Relaxed structures: RhPdO2

A uniaxial stress strained RhPdO2 along [11-20]. Positive strain is tensile. The atoms and the rest of the lattice relaxed, so that the only stress is the imposed one.

RhPdO2 (R-3m), relaxed in OFR2 (VASP):
{"group": "R-3m", "cell": {"a": 3.023, "c": 18.046}, "sites": [["O", "6c", 0, 0, 0.1102], ["Pd", "3a", 0, 0, 0], ["Rh", "3b", 0, 0, 0.5]]}

RhPdO2 (R-3m), relaxed in AM05 (SIESTA):
{"group": "R-3m", "cell": {"a": 3.02, "c": 18.032}, "sites": [["O", "6c", 0, 0, 0.1103], ["Pd", "3a", 0, 0, 0], ["Rh", "3b", 0, 0, 0.5]]}

RhPdO2 (R-3m), -1% uniaxial strain along [11-20], relaxed in r2SCAN (our DFT code):
{"group": "C2/m", "cell": {"a": 5.28, "b": 3.005, "c": 6.299, "beta": 106.37}, "sites": [["O", "4i", 0.1116, 0, 0.3306], ["Pd", "2a", 0, 0, 0], ["Rh", "2d", 0, 0.5, 0.5]]}

RhPdO2 (R-3m), -1% uniaxial strain along [11-20], relaxed in PBEsol (our DFT code):
{"group": "C2/m", "cell": {"a": 5.248, "b": 2.987, "c": 6.257, "beta": 106.4}, "sites": [["O", "4i", 0.1114, 0, 0.3302], ["Pd", "2a", 0, 0, 0], ["Rh", "2d", 0, 0.5, 0.5]]}

RhPdO2 (R-3m), -1% uniaxial strain along [11-20], relaxed in OFR2 (VASP):
{"group": "C2/m", "cell": {"a": 5.259, "b": 2.993, "c": 6.283, "beta": 106.37}, "sites": [["O", "4i", 0.1114, 0, 0.3301], ["Pd", "2a", 0, 0, 0], ["Rh", "2d", 0, 0.5, 0.5]]}

RhPdO2 (R-3m), -1% uniaxial strain along [11-20], relaxed in HSE06 (our DFT code):
{"group": "C2/m", "cell": {"a": 5.27, "b": 3.003, "c": 6.235, "beta": 106.51}, "sites": [["O", "4i", 0.1117, 0, 0.3317], ["Pd", "2a", 0, 0, 0], ["Rh", "2d", 0, 0.5, 0.5]]}

RhPdO2 (R-3m), -2% uniaxial strain along [11-20], relaxed in r2SCAN (our DFT code):
{"group": "C2/m", "cell": {"a": 5.301, "b": 2.975, "c": 6.319, "beta": 106.54}, "sites": [["O", "4i", 0.1127, 0, 0.33], ["Pd", "2a", 0, 0, 0], ["Rh", "2d", 0, 0.5, 0.5]]}

RhPdO2 (R-3m), -2% uniaxial strain along [11-20], relaxed in PBEsol (our DFT code):
{"group": "C2/m", "cell": {"a": 5.27, "b": 2.957, "c": 6.278, "beta": 106.58}, "sites": [["O", "4i", 0.1126, 0, 0.3296], ["Pd", "2a", 0, 0, 0], ["Rh", "2d", 0, 0.5, 0.5]]}

RhPdO2 (R-3m), -2% uniaxial strain along [11-20], relaxed in OFR2 (VASP):
{"group": "C2/m", "cell": {"a": 5.281, "b": 2.963, "c": 6.303, "beta": 106.55}, "sites": [["O", "4i", 0.1125, 0, 0.3295], ["Pd", "2a", 0, 0, 0], ["Rh", "2d", 0, 0.5, 0.5]]}

RhPdO2 (R-3m), -2% uniaxial strain along [11-20], relaxed in HSE06 (our DFT code):
{"group": "C2/m", "cell": {"a": 5.286, "b": 2.973, "c": 6.254, "beta": 106.66}, "sites": [["O", "4i", 0.1127, 0, 0.331], ["Pd", "2a", 0, 0, 0], ["Rh", "2d", 0, 0.5, 0.5]]}

RhPdO2 (R-3m), -3% uniaxial strain along [11-20], relaxed in r2SCAN (our DFT code):
{"group": "C2/m", "cell": {"a": 5.321, "b": 2.945, "c": 6.339, "beta": 106.71}, "sites": [["O", "4i", 0.1137, 0, 0.3293], ["Pd", "2a", 0, 0, 0], ["Rh", "2d", 0, 0.5, 0.5]]}

RhPdO2 (R-3m), -3% uniaxial strain along [11-20], relaxed in PBEsol (our DFT code):
{"group": "C2/m", "cell": {"a": 5.29, "b": 2.927, "c": 6.299, "beta": 106.76}, "sites": [["O", "4i", 0.1136, 0, 0.3289], ["Pd", "2a", 0, 0, 0], ["Rh", "2d", 0, 0.5, 0.5]]}

RhPdO2 (R-3m), -3% uniaxial strain along [11-20], relaxed in OFR2 (VASP):
{"group": "C2/m", "cell": {"a": 5.3, "b": 2.932, "c": 6.323, "beta": 106.71}, "sites": [["O", "4i", 0.1136, 0, 0.3287], ["Pd", "2a", 0, 0, 0], ["Rh", "2d", 0, 0.5, 0.5]]}

RhPdO2 (R-3m), -3% uniaxial strain along [11-20], relaxed in HSE06 (our DFT code):
{"group": "C2/m", "cell": {"a": 5.302, "b": 2.942, "c": 6.274, "beta": 106.81}, "sites": [["O", "4i", 0.1136, 0, 0.3302], ["Pd", "2a", 0, 0, 0], ["Rh", "2d", 0, 0.5, 0.5]]}

RhPdO2 (R-3m), -3% uniaxial strain along [11-20], relaxed in AM05 (SIESTA):
{"group": "C2/m", "cell": {"a": 5.296, "b": 2.929, "c": 6.318, "beta": 106.68}, "sites": [["O", "4i", 0.1137, 0, 0.3288], ["Pd", "2a", 0, 0, 0], ["Rh", "2d", 0, 0.5, 0.5]]}

RhPdO2 (R-3m), -3% uniaxial strain along [11-20], other dimensions held, relaxed in r2SCAN (our DFT code):
{"group": "C2/m", "cell": {"a": 5.258, "b": 2.945, "c": 6.281, "beta": 106.2}, "sites": [["O", "4i", 0.1135, 0, 0.3287], ["Pd", "2a", 0, 0, 0], ["Rh", "2d", 0, 0.5, 0.5]]}

RhPdO2 (R-3m), -3% uniaxial strain along [11-20], other dimensions held, relaxed in PBEsol (our DFT code):
{"group": "C2/m", "cell": {"a": 5.226, "b": 2.927, "c": 6.237, "beta": 106.22}, "sites": [["O", "4i", 0.1135, 0, 0.3283], ["Pd", "2a", 0, 0, 0], ["Rh", "2d", 0, 0.5, 0.5]]}

RhPdO2 (R-3m), -3% uniaxial strain along [11-20], other dimensions held, relaxed in OFR2 (VASP):
{"group": "C2/m", "cell": {"a": 5.236, "b": 2.932, "c": 6.263, "beta": 106.18}, "sites": [["O", "4i", 0.1135, 0, 0.3282], ["Pd", "2a", 0, 0, 0], ["Rh", "2d", 0, 0.5, 0.5]]}

RhPdO2 (R-3m), -3% uniaxial strain along [11-20], other dimensions held, relaxed in HSE06 (our DFT code):
{"group": "C2/m", "cell": {"a": 5.254, "b": 2.942, "c": 6.216, "beta": 106.36}, "sites": [["O", "4i", 0.1138, 0, 0.33], ["Pd", "2a", 0, 0, 0], ["Rh", "2d", 0, 0.5, 0.5]]}
